Relaxed surfaces of GaSnLiO4 (P4122)

Miller indices refer to the conventional cell with roughly a = 6.0 Å, c = 8.5 Å. A slab's termination, or an adsorbate's site, needn't be the most stable one. Unless it was free, the lattice is the bulk crystal's, which may come from another functional.

A (110) slab (12 Ga, 12 Li, 48 O and 12 Sn atoms), relaxed in r2SCAN+rVV10:
84
Lattice="8.5082 0 0 0 8.5285 0 0 0 27.0727" pbc="T T F"
Li 0.523 6.941 7.732
O 0.118 1.229 8.086
O 1.923 3.163 8.055
O 4.46 5.422 8.055
O 6.372 7.246 8.086
O 6.619 3.394 8.212
O 8.384 5.25 8.244
O 4.144 0.909 8.341
Ga 0.044 3.163 8.263
Ga 6.349 5.342 8.285
Sn 4.368 7.385 8.331
O 2.23 7.611 8.283
Sn 2.097 1.202 8.36
Li 3.199 4.286 9.043
Li 7.381 0.085 9.159
Sn 6.362 3.118 10.237
O 8.451 3.29 10.251
O 6.455 5.213 10.268
Sn 0.022 5.371 10.302
O 4.125 7.549 10.35
O 2.274 0.961 10.374
Ga 4.253 0.988 10.426
O 6.237 1.083 10.41
O 4.305 3.024 10.425
O 2.089 5.497 10.447
O 0.166 7.429 10.378
Ga 2.155 7.526 10.425
Li 1.075 2.133 11.447
Li 5.327 6.388 11.439
O 6.323 3.025 12.345
Ga 6.392 0.995 12.388
O 4.4 1.09 12.39
O 0.082 5.507 12.379
O 2.001 7.444 12.388
Ga 0.015 7.552 12.372
O 8.383 0.977 12.492
Sn 4.261 3.132 12.531
O 6.537 7.556 12.48
O 2.197 3.313 12.639
O 4.211 5.22 12.642
Sn 2.151 5.406 12.551
Li 7.45 4.254 13.521
Li 3.196 0.01 13.552
O 6.451 0.951 14.434
O 8.465 7.573 14.431
Sn 0.007 1.132 14.542
Sn 6.405 7.387 14.522
O 4.129 3.287 14.58
O 2.283 5.236 14.593
O 2.069 1.24 14.728
O 0.146 3.174 14.683
Ga 2.138 3.269 14.685
Ga 4.269 5.24 14.701
O 6.255 5.349 14.685
O 4.336 7.286 14.694
Li 5.329 2.131 15.626
Li 1.073 6.405 15.634
O 0.051 1.24 16.648
Ga 8.507 3.276 16.647
Ga 6.409 5.266 16.647
O 6.343 7.296 16.625
O 1.983 3.181 16.663
O 6.528 3.304 16.699
O 8.379 5.244 16.723
O 4.42 5.364 16.694
O 4.197 0.974 16.822
Sn 2.108 1.146 16.836
Sn 4.276 7.422 16.77
O 2.201 7.579 16.805
Li 3.127 4.179 17.914
Li 7.453 8.507 18.03
Sn 6.351 3.063 18.713
O 8.398 3.355 18.732
Sn 0.114 5.408 18.742
Ga 4.298 1.101 18.81
O 6.484 5.182 18.79
Ga 2.095 7.451 18.788
O 4.129 7.542 18.829
O 2.365 0.87 18.861
O 6.177 1.101 19.018
O 4.373 3.036 18.987
O 2.118 5.546 18.987
O 0.206 7.37 19.018
Li 4.778 5.852 19.341

A (210) slab (16 Ga, 16 Li, 64 O and 16 Sn atoms), relaxed in r2SCAN+rVV10:
112
Lattice="8.5082 0 0 0 13.4847 0 0 0 25.2653" pbc="T T F"
O 8.154 0.718 7.149
O 4.623 0.906 7.147
Ga 6.451 1.137 7.489
O 2.502 9.548 7.466
O 6.192 2.956 7.886
Sn 4.211 2.659 8.025
O 6.026 9.52 7.994
O 2.196 2.848 8.061
Ga 4.084 9.595 8.09
Li 3.526 13.009 8.066
Li 6.06 5.068 8.309
O 8.423 11.542 8.493
O 8.497 4.952 8.57
Li 1.11 9.945 8.633
O 4.094 4.636 8.665
Sn 6.482 11.398 8.729
Sn 1.993 4.786 8.754
O 4.422 11.463 8.791
Sn 0.121 0.034 8.97
O 6.474 13.434 9.098
O 1.893 6.711 9.172
O 2.146 0.129 9.34
Li 7.558 3.361 9.295
Ga 0.011 6.684 9.344
O 6.479 6.722 9.315
Ga 6.29 8.612 9.74
O 8.283 8.584 9.794
O 0.154 1.914 9.928
O 4.348 8.85 9.908
O 4.078 2.137 9.986
Ga 2.098 2.07 10.057
Li 3.108 7.42 10.526
O 2.218 3.952 10.606
O 6.347 10.609 10.588
Li 5.293 0.66 10.657
Ga 4.19 3.973 10.704
O 6.189 4.072 10.687
Sn 4.298 10.714 10.796
O 2.239 10.834 10.831
O 0.07 12.982 11.103
Sn 6.312 6.04 11.28
O 8.387 6.231 11.265
Sn 2.107 12.831 11.338
O 4.248 5.853 11.389
O 4.184 12.688 11.487
O 6.387 8.055 11.736
O 1.964 1.322 11.846
Ga 8.439 1.361 11.8
Sn 8.451 8.253 11.84
O 6.472 1.407 11.993
Li 1.024 4.725 11.985
Li 7.464 11.522 11.974
O 2.009 8.24 12.067
Ga 6.36 3.301 12.52
O 8.348 3.251 12.504
O 4.365 3.387 12.579
O 0.111 10.098 12.686
Ga 2.106 10.183 12.745
O 4.094 10.234 12.762
O 6.263 5.245 13.199
Li 3.21 1.963 13.291
Li 5.278 8.759 13.28
O 2.218 12.077 13.272
Sn 4.197 5.232 13.426
O 6.218 12.163 13.419
O 2.133 5.429 13.53
Ga 4.185 12.124 13.466
O 8.438 0.796 13.778
Sn 6.361 0.654 13.927
O 8.502 7.632 13.876
O 4.133 7.254 14
Sn 2.058 7.445 13.985
O 4.324 0.503 14.163
O 6.493 2.651 14.434
Sn 0.044 2.771 14.469
O 1.935 9.413 14.578
Ga 8.444 9.512 14.561
Li 1.039 12.825 14.609
O 2.093 2.875 14.677
Li 7.362 6.064 14.74
O 6.472 9.533 14.66
Ga 6.352 11.415 15.209
O 8.332 11.348 15.279
O 4.408 11.571 15.337
O 0.094 4.635 15.357
Ga 2.036 4.873 15.525
O 4.029 4.901 15.472
Ga 4.265 6.801 15.922
O 6.4 13.356 15.925
O 2.225 6.763 15.95
Li 3.304 10.124 15.971
O 6.147 6.774 16.093
O 2.22 0.05 16.168
Sn 4.375 13.451 16.296
O 0.168 2.022 16.475
Sn 2.228 2.087 16.537
Sn 6.247 8.699 16.511
Li 5.364 3.54 16.633
O 8.348 8.848 16.601
O 4.243 8.533 16.695
O 4.169 1.942 16.772
Li 1.806 8.417 16.956
Li 7.781 0.476 17.199
Ga 8.338 3.889 17.175
O 6.45 10.637 17.205
Sn 8.465 10.826 17.24
O 1.772 3.965 17.272
O 1.938 10.528 17.379
O 6.756 3.937 17.799
Ga 2.197 12.348 17.776
O 0.369 12.579 18.119
O 3.899 12.767 18.116

A (110) slab (20 Ga, 20 Li, 80 O and 20 Sn atoms), relaxed in r2SCAN+rVV10 with the first 54 atoms held:
140
Lattice="8.5082 0 0 0 8.5285 0 0 0 35.6012" pbc="T T F"
O 6.44 0.956 14.438
O 8.45 7.573 14.438
Sn 0 1.138 14.531
Sn 6.381 7.391 14.531
O 4.119 3.286 14.583
O 2.262 5.242 14.583
O 2.069 1.231 14.713
O 0.135 3.178 14.69
Ga 2.127 3.276 14.681
Ga 4.254 5.252 14.681
O 6.246 5.35 14.69
O 4.313 7.298 14.713
Li 5.318 2.126 15.668
Li 1.064 6.402 15.668
O 0.059 1.231 16.624
O 1.992 3.178 16.647
O 4.389 5.35 16.647
O 6.323 7.298 16.624
Ga 0 3.276 16.656
Ga 6.381 5.252 16.656
Sn 2.127 1.138 16.806
O 6.516 3.286 16.754
O 8.373 5.242 16.754
Sn 4.254 7.391 16.806
O 4.196 0.956 16.899
O 2.186 7.573 16.899
Li 7.445 0 17.795
Li 3.191 4.264 17.807
O 8.45 3.308 18.702
O 6.44 5.22 18.702
O 2.262 0.978 18.847
Sn 6.381 3.127 18.795
Sn 0 5.402 18.795
O 4.119 7.55 18.847
Ga 4.254 0.988 18.945
Ga 2.127 7.541 18.945
O 6.246 1.086 18.955
O 4.313 3.033 18.977
O 2.069 5.495 18.977
O 0.135 7.443 18.955
Li 1.064 2.138 19.933
Li 5.318 6.39 19.933
Ga 6.381 0.988 20.921
O 4.389 1.086 20.911
O 6.323 3.033 20.889
O 0.059 5.495 20.889
O 1.992 7.443 20.911
Ga 0 7.541 20.921
O 8.373 0.978 21.019
O 6.516 7.55 21.019
Sn 4.254 3.127 21.07
Sn 2.127 5.402 21.07
O 2.186 3.308 21.164
O 4.196 5.22 21.164
Li 0.505 6.938 7.725
O 0.102 1.227 8.086
O 1.905 3.163 8.054
O 4.443 5.421 8.054
O 6.354 7.246 8.086
O 6.602 3.393 8.212
O 8.365 5.25 8.241
O 4.127 0.908 8.34
Ga 0.027 3.162 8.263
Ga 6.331 5.34 8.283
Sn 4.35 7.384 8.331
O 2.213 7.611 8.281
Sn 2.08 1.201 8.359
Li 3.181 4.285 9.042
Li 7.364 0.084 9.161
Sn 6.346 3.118 10.238
O 8.434 3.291 10.25
O 6.437 5.213 10.266
Sn 0.003 5.372 10.3
O 4.107 7.548 10.35
O 2.257 0.961 10.372
Ga 4.236 0.987 10.426
O 6.22 1.082 10.41
O 4.289 3.024 10.428
O 2.071 5.497 10.444
O 0.146 7.428 10.381
Ga 2.135 7.528 10.425
Li 1.06 2.133 11.441
Li 5.312 6.39 11.438
O 6.309 3.024 12.346
Ga 6.376 0.994 12.39
O 4.385 1.087 12.389
O 0.063 5.504 12.376
O 1.983 7.442 12.386
Ga 8.505 7.547 12.379
O 8.368 0.975 12.487
Sn 4.249 3.128 12.536
Sn 2.132 5.405 12.545
O 6.518 7.556 12.487
O 2.183 3.311 12.638
O 4.196 5.221 12.639
Li 3.188 0.002 13.546
Li 7.436 4.259 13.526
Li 3.182 0.005 22.075
Li 7.442 4.262 22.055
O 6.437 0.953 22.963
O 8.45 7.572 22.962
Sn 8.503 1.136 23.065
O 4.114 3.289 23.114
O 2.264 5.237 23.114
Sn 6.386 7.388 23.056
O 0.131 3.177 23.212
Ga 2.122 3.27 23.211
Ga 4.251 5.246 23.222
O 6.238 5.35 23.216
O 4.317 7.288 23.225
O 2.055 1.24 23.255
Li 5.314 2.131 24.16
Li 1.058 6.403 24.163
O 0.035 1.24 25.173
O 1.966 3.182 25.191
O 6.511 3.303 25.229
Ga 8.49 3.277 25.175
Ga 6.389 5.265 25.176
O 4.4 5.364 25.221
O 6.325 7.296 25.157
O 8.361 5.244 25.251
Sn 4.257 7.421 25.301
O 2.183 7.58 25.335
O 4.18 0.974 25.352
Sn 2.091 1.147 25.364
Li 3.11 4.18 26.44
Li 7.435 8.507 26.559
Sn 6.334 3.063 27.243
Ga 4.281 1.102 27.339
O 8.381 3.356 27.261
O 6.467 5.182 27.32
Sn 0.096 5.409 27.27
Ga 2.077 7.452 27.318
O 2.348 0.872 27.389
O 4.111 7.543 27.36
O 6.16 1.102 27.548
O 4.356 3.037 27.516
O 2.1 5.547 27.515
O 0.189 7.371 27.548
Li 4.759 5.855 27.876
